Relaxed structures from a DFT study of the I2 stacking fault on (0001) in a random wurtzite Ga0.5Al0.5N alloy

They can include metastable forms and reference structures, such as a clean host or a free molecule. Learned potentials proposed many of the starting structures, and made any amorphous part.

The alloy (36 Al, 36 Ga and 72 N atoms), relaxed in r2SCAN:
144
Lattice="9.4313 -5.4452 0 0 10.8903 0 1.5719 -0.9075 15.2945" pbc="T T T"
Ga 7.875 -4.536 0.318
Al 3.139 -1.795 0.321
Ga 6.282 -1.803 0.325
Al 9.437 -1.833 0.295
Al 1.577 0.911 0.292
Al 4.691 0.911 0.308
Ga 7.86 0.901 0.297
Al 3.142 3.607 0.302
Al 6.284 3.631 0.307
Ga 9.441 3.642 0.3
Ga 1.58 6.349 0.319
Ga 4.711 6.353 0.327
N 9.428 -1.86 2.194
N 1.521 0.879 2.192
N 4.7 0.853 2.204
N 7.874 0.903 2.232
N 3.15 3.615 2.193
N 6.329 3.655 2.201
N 3.135 9.077 2.23
N 7.852 -4.527 2.28
N 6.248 -1.833 2.273
N 9.434 3.679 2.257
N 1.622 6.377 2.26
N 4.723 6.403 2.27
Al 9.432 -3.638 2.835
Al 1.58 -0.902 2.833
Ga 6.273 1.813 2.842
Al 7.861 4.553 2.838
Al 6.291 -3.624 2.865
Al 4.697 -0.922 2.859
Ga 7.86 -0.922 2.873
Ga 3.12 1.789 2.853
Ga 9.446 1.83 2.87
Ga 1.572 4.529 2.867
Ga 4.722 4.545 2.855
Al 3.163 7.281 2.863
N 9.476 -3.589 4.734
N 1.62 -0.89 4.736
N 7.854 4.541 4.731
N 6.26 -3.592 4.762
N 4.711 -0.915 4.775
N 7.861 -0.855 4.828
N 3.09 1.781 4.813
N 6.266 1.768 4.793
N 9.448 1.771 4.817
N 1.577 4.539 4.834
N 4.678 4.544 4.805
N 3.195 7.232 4.765
Ga 9.446 -5.43 5.382
Al 4.711 -2.717 5.406
Ga 7.871 -2.714 5.413
Al 3.155 -0.014 5.405
Al 6.267 -0.016 5.407
Al 9.441 -0.012 5.426
Al 1.573 2.734 5.42
Ga 4.689 2.707 5.428
Ga 7.853 2.715 5.4
Al 3.142 5.449 5.417
Ga 6.282 5.464 5.419
Ga 1.603 8.169 5.404
N 9.397 -5.409 7.335
N 3.177 -0.031 7.307
N 6.234 0.008 7.306
N 9.436 -0.048 7.318
N 7.853 2.729 7.341
N 1.575 2.767 7.326
N 3.195 5.423 7.319
N 4.675 8.139 7.313
N 7.899 -2.747 7.371
N 4.666 2.696 7.386
N 6.29 5.503 7.379
N 1.618 8.193 7.357
Al 7.862 -4.531 7.99
Al 3.164 -1.808 7.968
Ga 6.279 -1.832 7.961
Al 9.438 -1.825 7.964
Ga 1.588 0.912 7.959
Al 4.696 0.896 7.961
Ga 7.85 0.89 7.951
Al 3.135 3.64 7.964
Ga 6.266 3.643 7.975
Ga 9.441 3.644 7.967
Ga 1.588 6.343 7.961
Al 4.709 6.359 7.97
N 7.869 -4.542 9.898
N 6.286 -1.868 9.915
N 3.193 -1.79 9.866
N 9.392 -1.844 9.851
N 1.58 0.86 9.916
N 4.668 0.884 9.85
N 7.854 0.906 9.894
N 3.128 3.676 9.859
N 6.28 3.678 9.916
N 9.445 3.674 9.909
N 1.609 6.339 9.907
N 4.712 6.36 9.88
Al 9.433 -5.436 10.518
Al 7.859 -2.735 10.497
Al 3.146 -0.012 10.518
Ga 6.264 -0.013 10.517
Ga 9.437 -0.017 10.526
Ga 1.565 2.716 10.513
Ga 4.699 2.719 10.507
Ga 7.863 2.739 10.524
Al 3.161 5.45 10.502
Al 6.285 5.471 10.491
Ga 1.596 8.182 10.528
Al 4.71 8.161 10.494
N 9.481 -5.47 12.417
N 4.671 -2.692 12.386
N 7.892 -2.691 12.395
N 3.145 -0.002 12.43
N 3.108 5.456 12.397
N 6.283 5.454 12.383
N 6.245 0.033 12.458
N 9.466 -0.025 12.478
N 1.531 2.689 12.461
N 4.704 2.676 12.454
N 7.906 2.746 12.462
N 1.583 8.172 12.49
Ga 7.879 -4.536 13.035
Al 1.582 0.891 13.048
Al 1.577 6.359 13.045
Ga 4.703 6.369 13.044
Al 3.145 -1.801 13.055
Ga 6.278 -1.816 13.055
Al 9.433 -1.825 13.059
Al 4.691 0.896 13.077
Ga 7.861 0.909 13.081
Ga 3.126 3.627 13.068
Ga 6.286 3.632 13.066
Al 9.452 3.638 13.058
N 1.581 6.354 14.934
N 7.862 -4.536 14.973
N 3.186 -1.785 14.958
N 6.251 -1.792 15.007
N 9.466 -1.847 14.952
N 1.614 0.916 14.952
N 4.708 0.903 14.982
N 7.812 0.922 15.029
N 3.15 3.589 15.018
N 6.277 3.593 15.019
N 9.395 3.614 14.952
N 4.718 6.406 14.988

The alloy (36 Al, 36 Ga and 72 N atoms), relaxed in r2SCAN:
144
Lattice="9.4313 -5.4452 0 0 10.8903 0 -1.5719 -0.9075 15.2949" pbc="T T T"
Ga 7.874 -4.54 0.314
Al 3.137 -1.789 0.321
Ga 6.282 -1.802 0.326
Al 1.575 0.909 0.298
Al 4.695 0.914 0.302
Ga 7.864 0.898 0.301
Al 0.004 3.605 0.297
Al 3.142 3.608 0.297
Al 6.288 3.632 0.308
Ga 1.579 6.35 0.315
Ga 4.709 6.358 0.329
Ga 0.01 9.087 0.302
N 3.133 -1.798 2.23
N 1.518 0.876 2.203
N 4.711 0.863 2.194
N 7.883 0.894 2.239
N -0.006 3.568 2.197
N 3.15 3.618 2.187
N 6.335 3.656 2.203
N 7.847 -4.537 2.269
N 6.246 -1.83 2.274
N 1.622 6.376 2.253
N 4.718 6.414 2.278
N 0.005 9.119 2.257
Al 4.699 -0.907 2.85
Al -0.013 1.791 2.848
Ga 3.125 1.791 2.838
Ga 6.285 1.812 2.843
Ga 1.568 4.527 2.849
Ga 4.723 4.55 2.84
Al 7.867 4.55 2.848
Al 6.296 -3.623 2.861
Al 1.574 -0.905 2.853
Ga 7.864 -0.932 2.882
Ga 0.02 7.272 2.88
Al 3.152 7.297 2.856
N 7.901 4.551 4.747
N 6.332 -3.591 4.755
N 1.572 -0.914 4.771
N 4.711 -0.851 4.76
N 7.869 -0.909 4.844
N -0.048 1.782 4.758
N 3.123 1.766 4.79
N 6.298 1.769 4.797
N 1.531 4.545 4.801
N 4.71 4.541 4.784
N 0.047 7.23 4.83
N 3.11 7.308 4.755
Ga 4.725 -2.702 5.401
Al 7.872 -2.718 5.417
Al 0.013 -0.009 5.393
Al 3.13 -0.019 5.399
Al 6.289 -0.017 5.406
Ga 1.543 2.703 5.417
Ga 4.709 2.707 5.405
Ga 7.876 2.722 5.413
Al -0.002 5.441 5.435
Ga 3.128 5.474 5.419
Ga 6.304 5.463 5.402
Al 1.569 8.181 5.417
N 7.871 -2.682 7.324
N 6.29 -0.05 7.304
N 0.035 -0.029 7.298
N 3.095 0.006 7.299
N 4.709 2.726 7.345
N 0.053 5.418 7.332
N 1.534 8.142 7.321
N 4.755 -2.742 7.361
N 1.524 2.694 7.377
N 7.9 2.747 7.365
N 3.144 5.508 7.381
N 6.254 5.482 7.35
Ga 7.88 -4.534 7.963
Ga 3.137 -1.83 7.963
Al 6.298 -1.826 7.956
Al 1.556 0.894 7.954
Ga 4.708 0.887 7.951
Ga 7.872 0.894 7.96
Al -0.005 3.636 7.968
Ga 3.122 3.644 7.972
Ga 6.294 3.644 7.975
Al 1.564 6.361 7.976
Al 4.717 6.365 7.99
Al 0.018 9.084 7.966
N 6.249 -1.844 9.845
N 1.525 0.883 9.846
N 7.869 -4.585 9.918
N 3.143 -1.867 9.916
N 4.71 0.904 9.894
N 7.894 0.892 9.906
N -0.015 3.673 9.861
N 3.134 3.678 9.914
N 6.299 3.674 9.914
N 1.567 6.361 9.884
N 4.724 6.351 9.898
N 0.047 9.102 9.865
Al 4.716 -2.734 10.497
Ga 7.851 -2.73 10.513
Al 0.003 -0.011 10.519
Ga 3.12 -0.012 10.517
Ga 6.293 -0.019 10.526
Ga 1.556 2.717 10.508
Ga 4.717 2.738 10.524
Ga 7.883 2.736 10.527
Al 0.016 5.449 10.502
Al 3.14 5.472 10.491
Al 6.288 5.456 10.519
Al 1.565 8.162 10.494
N 4.749 -2.691 12.395
N 0.002 -0.002 12.43
N 6.337 5.421 12.418
N -0.036 5.456 12.397
N 3.139 5.454 12.383
N 1.527 8.2 12.386
N 7.818 -2.757 12.461
N 3.102 0.034 12.459
N 6.323 -0.027 12.478
N 1.561 2.676 12.456
N 4.762 2.745 12.462
N 7.872 2.726 12.489
Al 7.87 -4.555 13.047
Al 7.865 0.914 13.045
Ga 1.559 6.371 13.044
Ga 4.735 6.355 13.035
Ga 3.135 -1.816 13.054
Al 6.29 -1.825 13.06
Al 1.547 0.896 13.078
Ga 4.719 0.909 13.082
Ga -0.019 3.627 13.068
Ga 3.143 3.633 13.068
Al 6.309 3.637 13.056
Al 0.001 9.09 13.055
N 7.867 0.909 14.933
N 6.253 3.612 14.948
N 0.041 -1.783 14.958
N 3.108 -1.79 15.006
N 6.323 -1.849 14.953
N -1.529 0.912 14.951
N 1.563 0.903 14.983
N 4.674 0.922 15.029
N 0.003 3.588 15.019
N 3.135 3.596 15.022
N 1.573 6.41 14.989
N 4.717 6.355 14.973

The alloy (36 Al, 36 Ga and 72 N atoms), relaxed in r2SCAN:
144
Lattice="9.4313 -5.4452 0 0 10.8903 0 0 1.8151 15.2944" pbc="T T T"
Ga 6.282 -1.803 0.324
Al 1.58 0.909 0.297
Al 4.695 0.916 0.306
Ga 7.86 0.905 0.302
Al 0.005 3.607 0.29
Al 3.14 3.607 0.301
Al 6.286 3.634 0.305
Ga 1.575 6.349 0.322
Ga 7.877 6.349 0.318
Ga 4.707 6.353 0.329
Ga 0.012 9.087 0.301
Al 3.138 9.096 0.318
N 9.424 -1.874 2.184
N 1.531 0.874 2.202
N 4.712 0.866 2.202
N 7.874 0.908 2.241
N 3.144 3.616 2.191
N 6.332 3.663 2.196
N 3.139 9.08 2.222
N 6.247 -1.834 2.274
N 1.611 6.373 2.264
N 4.714 6.402 2.276
N 7.855 6.354 2.28
N 0.009 9.123 2.256
Al 4.699 -0.911 2.842
Al 0.002 1.798 2.835
Ga 4.718 4.542 2.849
Al 7.869 4.545 2.848
Al 1.586 9.981 2.843
Ga 7.865 -0.924 2.861
Ga 3.129 1.792 2.86
Ga 6.278 1.828 2.855
Ga 1.558 4.521 2.859
Ga 0.013 7.281 2.891
Al 3.151 7.286 2.858
Al 6.291 7.261 2.852
N 4.68 -0.866 4.744
N 0.048 1.83 4.737
N 7.873 4.487 4.747
N 6.289 7.264 4.742
N 7.902 -0.868 4.805
N 3.137 1.805 4.827
N 6.279 1.872 4.817
N 1.517 4.506 4.818
N 4.696 4.488 4.798
N 3.108 7.277 4.756
N 1.624 9.95 4.75
N 0.008 7.267 4.851
Ga 7.876 -2.716 5.403
Al 3.134 -0.003 5.41
Ga 6.284 0.015 5.414
Al 1.576 2.712 5.415
Al 4.695 2.71 5.419
Al 7.865 2.717 5.413
Ga 3.12 5.441 5.415
Ga 6.292 5.43 5.391
Al 0.008 5.463 5.437
Al 1.58 8.171 5.415
Ga 4.708 8.188 5.408
Ga 0.025 10.88 5.383
N 3.102 -0.034 7.316
N 1.601 2.693 7.314
N 4.663 2.731 7.315
N 7.862 2.677 7.309
N 6.287 5.448 7.333
N 0.007 5.492 7.339
N 1.629 8.143 7.317
N 0.045 10.909 7.342
N 7.826 -2.692 7.351
N 6.32 -0.022 7.373
N 3.097 5.422 7.377
N 4.719 8.225 7.371
Al 6.288 -1.807 7.99
Al 1.589 0.911 7.964
Ga 4.702 0.891 7.966
Al 7.864 0.9 7.962
Ga 0.015 3.636 7.968
Al 3.124 3.621 7.96
Ga 6.279 3.612 7.953
Al 1.567 6.363 7.967
Ga 4.699 6.365 7.967
Ga 7.872 6.361 7.969
Ga 0.017 9.061 7.954
Al 3.139 9.079 7.971
N 3.096 3.609 9.85
N 6.295 -1.818 9.899
N 1.619 0.932 9.864
N 4.712 0.856 9.919
N 7.819 0.881 9.85
N 0.007 3.584 9.922
N 6.282 3.629 9.895
N 1.558 6.4 9.861
N 4.709 6.401 9.911
N 7.874 6.395 9.909
N 0.037 9.061 9.902
N 3.141 9.082 9.88
Al 7.86 -2.713 10.518
Al 3.136 -0.007 10.494
Al 6.286 -0.012 10.498
Ga 9.423 -0.005 10.513
Al 1.574 2.711 10.518
Ga 4.691 2.712 10.517
Ga 7.866 2.706 10.526
Ga 3.129 5.443 10.508
Ga 6.291 5.462 10.524
Al 1.588 8.173 10.501
Al 4.713 8.193 10.491
Ga 0.024 10.903 10.528
N 7.908 -2.748 12.417
N 3.099 0.03 12.386
N 6.32 0.031 12.396
N 1.574 2.719 12.429
N 1.535 8.179 12.396
N 4.71 8.176 12.383
N 9.39 -0.034 12.463
N 7.895 2.698 12.477
N 4.674 2.756 12.458
N 3.133 5.399 12.455
N 6.334 5.469 12.462
N 0.012 10.894 12.489
Ga 6.307 -1.814 13.036
Al 0.011 3.612 13.046
Al 0.005 9.081 13.046
Ga 3.13 9.092 13.045
Al 1.573 0.922 13.055
Ga 4.706 0.907 13.054
Al 7.861 0.899 13.06
Al 3.119 3.619 13.076
Ga 6.29 3.632 13.08
Ga 1.554 6.351 13.068
Ga 4.714 6.354 13.067
Al 7.881 6.36 13.057
N 7.826 6.335 14.949
N 0.008 9.077 14.934
N 6.29 -1.815 14.976
N 1.615 0.939 14.957
N 4.68 0.934 15.008
N 7.893 0.878 14.953
N 0.044 3.634 14.951
N 3.137 3.626 14.982
N 6.243 3.647 15.028
N 1.576 6.312 15.017
N 4.704 6.316 15.02
N 3.143 9.128 14.989

The alloy (36 Al, 36 Ga and 72 N atoms), relaxed in r2SCAN:
144
Lattice="9.4313 -5.4452 0 0 10.8903 0 -1.5719 0.9075 15.2955" pbc="T T T"
Ga 7.879 -4.538 0.318
Al 3.136 -1.792 0.321
Ga 6.282 -1.802 0.325
Al 1.579 0.911 0.293
Al 4.695 0.913 0.304
Ga 7.861 0.899 0.295
Al 0.006 3.609 0.292
Al 3.141 3.607 0.3
Al 6.286 3.63 0.307
Ga 1.575 6.35 0.316
Ga 4.706 6.355 0.33
Ga 0.012 9.087 0.301
N 3.13 -1.806 2.227
N 1.528 0.881 2.197
N 4.71 0.856 2.197
N 7.876 0.895 2.231
N -0.002 3.577 2.188
N 3.148 3.617 2.191
N 6.333 3.652 2.201
N 7.857 -4.53 2.28
N 6.246 -1.834 2.275
N 1.611 6.38 2.254
N 4.711 6.409 2.278
N 0.008 9.123 2.258
Al 1.579 -0.897 2.848
Al 0.006 1.806 2.845
Ga 3.132 1.791 2.849
Ga 6.283 1.808 2.85
Ga 4.722 4.545 2.845
Al 7.868 4.549 2.841
Al 6.291 -3.628 2.857
Al 4.694 -0.919 2.851
Ga 7.864 -0.932 2.872
Ga 1.567 4.533 2.856
Ga 0.007 7.277 2.88
Al 3.143 7.291 2.863
N 6.294 -3.624 4.743
N 0.058 1.851 4.748
N 7.871 4.532 4.729
N 1.612 -0.875 4.754
N 4.67 -0.897 4.754
N 7.899 -0.9 4.82
N 3.15 1.77 4.802
N 6.288 1.755 4.803
N 4.707 4.532 4.786
N 1.537 4.566 4.807
N -0.013 7.227 4.826
N 3.088 7.291 4.762
Ga 7.887 -4.528 5.383
Ga 6.274 -1.802 5.409
Al 1.575 0.91 5.39
Al 4.713 0.886 5.387
Al 7.859 0.892 5.415
Al 0.011 3.632 5.407
Ga 3.123 3.617 5.412
Ga 6.298 3.612 5.396
Al 1.562 6.363 5.404
Ga 4.698 6.374 5.397
Ga 0.024 9.084 5.409
Al 3.135 9.078 5.388
N 7.915 -4.555 7.332
N 1.54 0.93 7.298
N 4.748 0.872 7.286
N 7.852 0.857 7.317
N 6.299 3.629 7.337
N 0.034 3.657 7.313
N 1.521 6.384 7.309
N 4.712 6.402 7.346
N 3.141 9.02 7.301
N 6.246 -1.804 7.368
N 3.098 3.609 7.361
N 0.053 9.107 7.368
Ga 3.137 -0.017 7.936
Al 6.286 -0.006 7.949
Al -0.005 5.449 7.939
Al 4.705 -2.712 7.977
Ga 7.869 -2.716 7.964
Al 0.025 0.009 7.966
Al 1.547 2.713 7.95
Ga 4.71 2.705 7.95
Ga 7.887 2.707 7.962
Ga 3.12 5.46 7.956
Ga 6.299 5.462 7.959
Al 1.58 8.164 7.961
N 6.241 -0.026 9.842
N 1.517 2.697 9.844
N -0.011 5.49 9.842
N 7.864 -2.771 9.923
N 4.719 -2.723 9.893
N 3.142 -0.056 9.9
N 0.052 0.025 9.868
N 4.711 2.721 9.895
N 7.903 2.706 9.911
N 3.135 5.497 9.905
N 6.303 5.493 9.906
N 1.579 8.17 9.877
Al 6.285 -3.618 10.525
Al 4.712 -0.918 10.503
Ga 7.85 -0.911 10.505
Al -0.001 1.803 10.527
Ga 3.118 1.801 10.509
Ga 6.295 1.798 10.526
Ga 1.557 4.533 10.503
Ga 4.719 4.556 10.519
Ga 7.885 4.552 10.528
Al 0.023 7.261 10.505
Al 3.144 7.284 10.503
Al 1.569 9.973 10.497
N 6.334 -3.655 12.422
N 1.527 -0.877 12.387
N 4.747 -0.877 12.398
N 0.001 1.813 12.434
N -0.034 7.269 12.398
N 3.14 7.268 12.391
N 7.818 -0.939 12.457
N 3.1 1.847 12.454
N 6.323 1.789 12.477
N 1.561 4.491 12.451
N 7.871 4.543 12.49
N 4.762 4.562 12.459
Ga 4.735 -2.72 13.042
Al 7.869 -2.737 13.046
Al 7.865 2.729 13.043
Ga 1.559 8.184 13.047
Al 0.001 0.014 13.056
Ga 3.134 0.001 13.055
Al 6.29 -0.009 13.058
Al 1.548 2.712 13.075
Ga 4.718 2.724 13.076
Ga -0.018 5.441 13.067
Ga 3.143 5.444 13.069
Al 6.308 5.452 13.059
N -1.528 2.729 14.95
N 7.866 2.725 14.931
N 4.718 -2.722 14.98
N 0.042 0.032 14.958
N 3.107 0.024 15.007
N 6.322 -0.034 14.951
N 1.566 2.719 14.981
N 4.671 2.737 15.025
N 0.005 5.404 15.017
N 3.134 5.409 15.023
N 6.253 5.429 14.953
N 1.572 8.223 14.99

The alloy (36 Al, 36 Ga and 72 N atoms), relaxed in r2SCAN:
144
Lattice="9.4313 -5.4452 0 0 10.8903 0 0 -1.8151 15.2959" pbc="T T T"
Ga 7.878 -4.539 0.318
Al 3.136 -1.792 0.32
Ga 6.282 -1.802 0.325
Al 1.579 0.912 0.293
Al 4.695 0.914 0.304
Ga 7.86 0.901 0.296
Al 0.006 3.608 0.292
Al 3.141 3.608 0.299
Al 6.286 3.63 0.307
Ga 1.577 6.35 0.316
Ga 4.705 6.355 0.328
Ga 0.011 9.087 0.302
N 9.43 -1.871 2.188
N 3.132 -1.805 2.228
N 1.527 0.883 2.196
N 4.71 0.859 2.198
N 7.875 0.897 2.233
N 3.146 3.619 2.189
N 6.333 3.652 2.202
N 7.856 -4.532 2.278
N 6.246 -1.835 2.275
N 1.616 6.379 2.255
N 4.71 6.407 2.275
N 0.007 9.123 2.259
Al 1.579 -0.895 2.844
Al 4.696 -0.916 2.85
Al 0.003 1.801 2.847
Ga 3.131 1.795 2.849
Ga 4.72 4.544 2.844
Al 7.867 4.549 2.845
Al 6.288 -3.632 2.856
Ga 7.866 -0.932 2.867
Ga 6.281 1.811 2.853
Ga 1.565 4.531 2.859
Ga 0.013 7.275 2.876
Al 3.148 7.292 2.866
N 6.284 -3.631 4.741
N 1.611 -0.87 4.747
N 7.87 4.531 4.734
N 4.676 -0.888 4.753
N 7.902 -0.897 4.814
N 0.049 1.839 4.753
N 3.145 1.779 4.8
N 6.285 1.76 4.81
N 4.704 4.526 4.781
N 1.53 4.564 4.812
N 0.003 7.221 4.82
N 3.101 7.298 4.767
Ga 7.872 -4.531 5.399
Al 3.137 -1.798 5.383
Ga 6.28 -1.805 5.391
Al 1.576 0.912 5.391
Al 4.706 0.894 5.391
Al 7.867 0.899 5.395
Al 0.004 3.62 5.405
Ga 3.119 3.623 5.422
Ga 6.295 3.618 5.408
Al 1.579 6.362 5.408
Ga 4.698 6.36 5.411
Ga 0.028 9.077 5.394
N 9.423 -1.874 7.309
N 3.117 -1.79 7.293
N 6.314 -1.847 7.341
N 1.601 0.937 7.301
N 4.67 0.889 7.292
N 7.866 0.907 7.287
N 1.628 6.38 7.315
N 0.059 9.059 7.341
N 7.825 -4.529 7.36
N 3.087 3.658 7.375
N 6.291 3.674 7.354
N 4.712 6.299 7.369
Al 3.125 -0.001 7.93
Ga 6.279 0 7.941
Ga 0.023 5.433 7.935
Ga 4.702 -2.732 7.961
Al 7.861 -2.733 7.953
Ga 0.013 0.005 7.966
Al 1.556 2.718 7.952
Ga 4.697 2.728 7.955
Ga 7.877 2.729 7.958
Al 3.138 5.447 7.978
Al 6.288 5.451 7.985
Al 1.603 8.169 7.954
N 7.813 -2.751 9.845
N 3.093 -0.02 9.829
N 4.712 -2.773 9.92
N 0.006 -0.049 9.924
N 6.281 0.009 9.887
N 1.553 2.764 9.852
N 4.709 2.771 9.904
N 7.878 2.768 9.904
N 0.042 5.43 9.891
N 6.295 5.444 9.9
N 3.143 5.45 9.89
N 1.627 8.19 9.86
Al 6.284 -3.641 10.508
Ga 9.418 -3.637 10.513
Al 1.576 -0.92 10.518
Ga 4.691 -0.915 10.509
Ga 7.865 -0.921 10.516
Ga 3.128 1.812 10.502
Ga 6.292 1.837 10.523
Al 1.588 4.539 10.505
Al 7.86 4.546 10.526
Al 4.714 4.561 10.501
Ga 0.029 7.273 10.523
Al 3.14 7.252 10.506
N 6.319 -3.6 12.402
N 1.576 -0.911 12.428
N 1.534 4.547 12.398
N 4.711 4.544 12.39
N 7.908 4.511 12.423
N 3.099 7.291 12.394
N 9.389 -3.664 12.462
N 4.673 -0.873 12.454
N 7.895 -0.933 12.471
N 3.133 1.768 12.45
N 6.335 1.84 12.461
N 0.013 7.263 12.487
Al 0.012 -0.017 13.046
Ga 6.307 5.446 13.042
Al 0.004 5.451 13.044
Ga 3.129 5.46 13.046
Ga 4.706 -2.72 13.056
Al 7.862 -2.731 13.059
Al 3.12 -0.011 13.075
Ga 6.291 0.002 13.076
Ga 1.553 2.718 13.067
Ga 4.715 2.721 13.07
Al 7.882 2.728 13.059
Al 1.572 8.182 13.057
N 0.044 0.006 14.95
N 0.007 5.448 14.933
N 7.894 -2.755 14.953
N 1.613 -2.69 14.959
N 4.679 -2.697 15.009
N 3.137 -0.003 14.981
N 6.243 0.015 15.025
N 1.577 2.682 15.016
N 4.706 2.686 15.023
N 7.825 2.705 14.953
N 6.29 5.445 14.98
N 3.144 5.501 14.989

The alloy (36 Al, 36 Ga and 72 N atoms), relaxed in r2SCAN:
144
Lattice="9.4313 -5.4452 0 0 10.8903 0 1.5719 0.9075 15.2957" pbc="T T T"
Ga 6.281 -1.802 0.325
Al 9.437 -1.837 0.292
Al 1.579 0.912 0.294
Al 4.695 0.913 0.303
Ga 7.86 0.899 0.295
Al 3.141 3.608 0.298
Al 6.286 3.63 0.307
Ga 9.442 3.642 0.302
Ga 1.576 6.349 0.316
Ga 4.705 6.356 0.329
Ga 7.878 6.352 0.318
Al 3.137 9.098 0.321
N 9.429 -1.871 2.188
N 1.529 0.882 2.197
N 4.712 0.858 2.196
N 7.875 0.894 2.231
N 3.149 3.619 2.187
N 6.332 3.652 2.201
N 3.133 9.086 2.228
N 6.245 -1.834 2.274
N 9.437 3.678 2.26
N 1.614 6.376 2.255
N 4.708 6.41 2.276
N 7.856 6.361 2.28
Al 9.436 -3.643 2.847
Ga 3.134 1.795 2.847
Ga 4.721 4.548 2.844
Al 7.864 4.55 2.844
Al 1.58 9.993 2.843
Al 4.698 -0.915 2.853
Ga 7.864 -0.934 2.871
Ga 6.282 1.809 2.852
Ga 9.441 1.827 2.875
Ga 1.567 4.527 2.858
Al 3.142 7.293 2.866
Al 6.287 7.262 2.855
N 7.86 4.534 4.735
N 6.281 7.264 4.74
N 1.611 10.012 4.746
N 9.488 -3.604 4.753
N 4.68 -0.886 4.758
N 7.898 -0.903 4.818
N 3.153 1.778 4.798
N 6.29 1.756 4.807
N 9.428 1.773 4.819
N 4.707 4.538 4.781
N 1.535 4.552 4.811
N 3.084 7.3 4.767
Ga 6.278 -1.808 5.411
Al 9.435 -1.824 5.411
Al 1.584 0.905 5.379
Al 4.713 0.897 5.399
Al 7.866 0.892 5.403
Ga 3.132 3.622 5.422
Ga 6.289 3.613 5.407
Ga 9.451 3.633 5.384
Al 1.568 6.349 5.403
Ga 4.687 6.376 5.406
Ga 7.875 6.368 5.386
Al 3.142 9.094 5.387
N 9.396 -1.813 7.317
N 1.623 0.887 7.278
N 4.69 0.931 7.305
N 7.893 0.874 7.298
N 9.442 3.634 7.329
N 1.57 6.3 7.308
N 7.86 6.4 7.338
N 3.194 9.107 7.3
N 6.282 -1.868 7.37
N 6.247 3.613 7.356
N 3.176 3.658 7.376
N 4.658 6.389 7.362
Al 3.162 0.005 7.941
Al 9.434 -0.017 7.935
Ga 1.603 8.155 7.943
Al 7.862 -2.714 7.977
Ga 6.283 -0.007 7.957
Ga 1.573 2.715 7.96
Al 4.701 2.713 7.959
Ga 7.859 2.708 7.952
Al 3.131 5.452 7.963
Ga 6.269 5.463 7.958
Ga 9.449 5.464 7.953
Al 4.706 8.176 7.972
N 9.387 -0.033 9.832
N 7.866 -2.724 9.893
N 6.287 -0.051 9.916
N 3.192 0.023 9.85
N 1.571 2.666 9.919
N 4.667 2.697 9.851
N 7.858 2.723 9.896
N 3.128 5.491 9.86
N 6.28 5.498 9.907
N 9.447 5.494 9.9
N 1.617 8.152 9.897
N 4.712 8.176 9.885
Al 9.427 -3.622 10.527
Al 4.709 -0.912 10.499
Al 7.857 -0.919 10.504
Al 3.143 1.8 10.52
Ga 6.266 1.804 10.518
Ga 9.442 1.795 10.516
Ga 1.56 4.527 10.506
Ga 4.701 4.535 10.506
Ga 7.864 4.558 10.519
Al 3.162 7.264 10.511
Al 6.284 7.288 10.5
Ga 1.597 9.996 10.521
N 9.478 -3.656 12.423
N 4.67 -0.874 12.389
N 7.893 -0.877 12.399
N 3.145 1.811 12.43
N 3.108 7.271 12.402
N 6.283 7.27 12.389
N 6.247 1.849 12.46
N 9.469 1.788 12.471
N 1.53 4.503 12.457
N 4.706 4.491 12.454
N 7.908 4.563 12.459
N 1.583 9.987 12.486
Ga 7.879 -2.72 13.042
Al 1.582 2.706 13.046
Al 1.576 8.175 13.043
Ga 4.702 8.186 13.047
Al 3.143 0.014 13.057
Ga 6.278 0.001 13.055
Al 9.435 -0.009 13.058
Al 4.692 2.712 13.075
Ga 7.865 2.724 13.076
Ga 3.125 5.44 13.066
Ga 6.288 5.446 13.068
Al 9.453 5.452 13.06
N 1.616 2.728 14.95
N 1.578 8.17 14.932
N 7.861 -2.722 14.98
N 3.185 0.032 14.96
N 6.251 0.024 15.007
N 9.466 -0.034 14.951
N 4.709 2.719 14.981
N 7.816 2.738 15.025
N 3.148 5.404 15.016
N 6.278 5.41 15.022
N 9.396 5.428 14.953
N 4.715 8.224 14.99
